Relaxed structures: Pt(111) on Al2SiO5(101) (andalusite structure)

The metal film is strained to fit the substrate, and the learned potential PET-MAD placed it. DFT then relaxed the substrate's upper half and the film's two nearest planes, with the rest of the film rigid.

The strained film alone (48 Pt atoms), relaxed in r2SCAN+rVV10:
48
Lattice="0 7.8791 0 -9.5476 0 0 0 0 28.6875" pbc="T T F"
Pt -9.387 0.677 16.043
Pt -4.613 0.677 16.048
Pt -7 1.99 16.044
Pt -2.226 1.99 16.044
Pt -9.387 3.303 16.041
Pt -4.613 3.305 16.042
Pt -7.001 4.617 16.042
Pt -2.226 4.616 16.042
Pt -9.387 5.93 16.042
Pt -4.614 5.929 16.042
Pt -7 7.243 16.043
Pt -2.227 7.242 16.043
Pt -6.858 0.677 18.449
Pt -2.084 0.678 18.45
Pt -9.245 1.99 18.449
Pt -4.471 1.991 18.449
Pt -6.858 3.303 18.45
Pt -2.084 3.304 18.45
Pt -4.471 4.617 18.449
Pt -6.858 5.93 18.449
Pt -2.084 5.93 18.449
Pt -9.245 7.243 18.449
Pt -4.471 7.243 18.449
Pt -9.245 4.617 18.451
Pt -9.048 0.677 20.822
Pt -4.274 0.677 20.822
Pt -6.661 1.991 20.822
Pt -1.887 1.991 20.822
Pt -9.048 3.304 20.822
Pt -4.274 3.304 20.822
Pt -6.661 4.617 20.822
Pt -1.887 4.617 20.822
Pt -9.048 5.93 20.822
Pt -4.274 5.93 20.822
Pt -6.661 7.243 20.822
Pt -1.887 7.243 20.822
Pt -5.865 0.677 23.089
Pt -1.091 0.677 23.089
Pt -8.252 1.991 23.089
Pt -3.478 1.991 23.089
Pt -5.865 3.304 23.089
Pt -1.091 3.304 23.089
Pt -8.252 4.617 23.089
Pt -3.478 4.617 23.089
Pt -5.865 5.93 23.089
Pt -1.091 5.93 23.089
Pt -8.252 7.243 23.089
Pt -3.478 7.243 23.089

The substrate's slab alone (16 Al, 40 O and 8 Si atoms), relaxed in r2SCAN+rVV10:
64
Lattice="0 7.8791 0 -9.5476 0 0 0 0 28.6875" pbc="T T F"
O -7.305 1.103 5.501
O -2.531 2.836 5.5
O -4.543 0.967 5.743
O -9.317 2.972 5.743
Al -6.015 0.348 6.413
Si -3.377 1.837 6.405
Si -8.151 2.102 6.405
Al -1.241 3.59 6.412
O -2.306 0.673 6.986
O -7.08 3.266 6.986
O -2.129 5.022 7.153
O -6.903 6.795 7.153
Al -7.286 5.05 7.293
Al -2.513 6.768 7.293
O -8.707 1.139 7.701
O -3.933 2.8 7.701
O -8.966 5.073 7.666
O -4.192 6.745 7.666
O -6.07 1.129 8.038
O -1.296 2.809 8.037
Al -0.879 1.085 8.238
Al -5.653 2.854 8.237
O -5.854 4.717 8.269
O -1.081 7.101 8.269
Al -7.319 0.048 8.715
Al -2.545 3.891 8.714
Si -4.902 5.906 8.825
Si -0.128 5.912 8.825
O -3.765 5.032 9.601
O -8.539 6.787 9.601
O -1.005 4.984 9.797
O -5.779 6.835 9.797
O -0.839 1.034 10.058
O -5.613 2.905 10.058
O -7.657 1.057 10.276
O -2.884 2.881 10.275
Si -6.51 1.969 11.016
Si -1.737 1.969 11.016
Al -4.069 4.01 11.166
Al -8.842 7.807 11.167
O -5.556 0.79 11.596
O -0.783 3.148 11.596
Al -0.968 5.017 11.636
Al -5.742 6.8 11.636
O -5.322 5.077 11.841
O -0.548 6.739 11.84
O -2.454 1.123 12.16
O -7.228 2.814 12.16
O -2.687 5.092 12.177
O -7.461 6.725 12.177
Al -4.121 1.123 12.566
Al -8.896 2.815 12.566
O -9.267 1.071 12.727
O -4.493 2.867 12.727
O -9.099 4.597 12.885
O -4.325 7.22 12.886
Al -5.369 4.298 13.468
Si -8.02 5.753 13.466
Si -3.245 6.063 13.467
Al -0.595 7.519 13.468
O -6.858 4.879 14.126
O -2.083 6.937 14.127
O -4.089 5.066 14.378
O -8.862 6.75 14.376

The strained film alone (48 Pt atoms), relaxed in r2SCAN+rVV10:
48
Lattice="0 7.8791 0 -9.5476 0 0 0 0 28.6875" pbc="T T F"
Pt -6.493 0.213 16.152
Pt -1.72 0.213 16.152
Pt -8.88 1.526 16.152
Pt -4.106 1.526 16.152
Pt -6.493 2.84 16.152
Pt -1.72 2.84 16.152
Pt -8.88 4.153 16.152
Pt -4.106 4.153 16.152
Pt -6.493 5.466 16.152
Pt -1.72 5.466 16.152
Pt -8.88 6.779 16.152
Pt -4.106 6.779 16.152
Pt -8.615 0.221 18.555
Pt -3.841 0.221 18.555
Pt -6.228 1.534 18.555
Pt -1.454 1.534 18.554
Pt -8.615 2.847 18.555
Pt -3.841 2.847 18.555
Pt -6.228 4.16 18.555
Pt -1.454 4.16 18.555
Pt -8.615 5.474 18.554
Pt -3.841 5.474 18.555
Pt -6.228 6.787 18.554
Pt -1.454 6.787 18.555
Pt -5.96 0.223 20.924
Pt -1.187 0.223 20.924
Pt -8.347 1.536 20.924
Pt -3.573 1.536 20.924
Pt -5.96 2.849 20.924
Pt -1.187 2.849 20.924
Pt -8.347 4.163 20.924
Pt -3.573 4.163 20.924
Pt -5.96 5.476 20.924
Pt -1.187 5.476 20.924
Pt -8.347 6.789 20.924
Pt -3.573 6.789 20.924
Pt -7.552 0.223 23.19
Pt -2.778 0.223 23.19
Pt -5.165 1.536 23.19
Pt -0.391 1.536 23.19
Pt -7.552 2.849 23.19
Pt -2.778 2.849 23.19
Pt -5.165 4.163 23.19
Pt -0.391 4.163 23.19
Pt -7.552 5.476 23.19
Pt -2.778 5.476 23.19
Pt -5.165 6.789 23.19
Pt -0.391 6.789 23.19
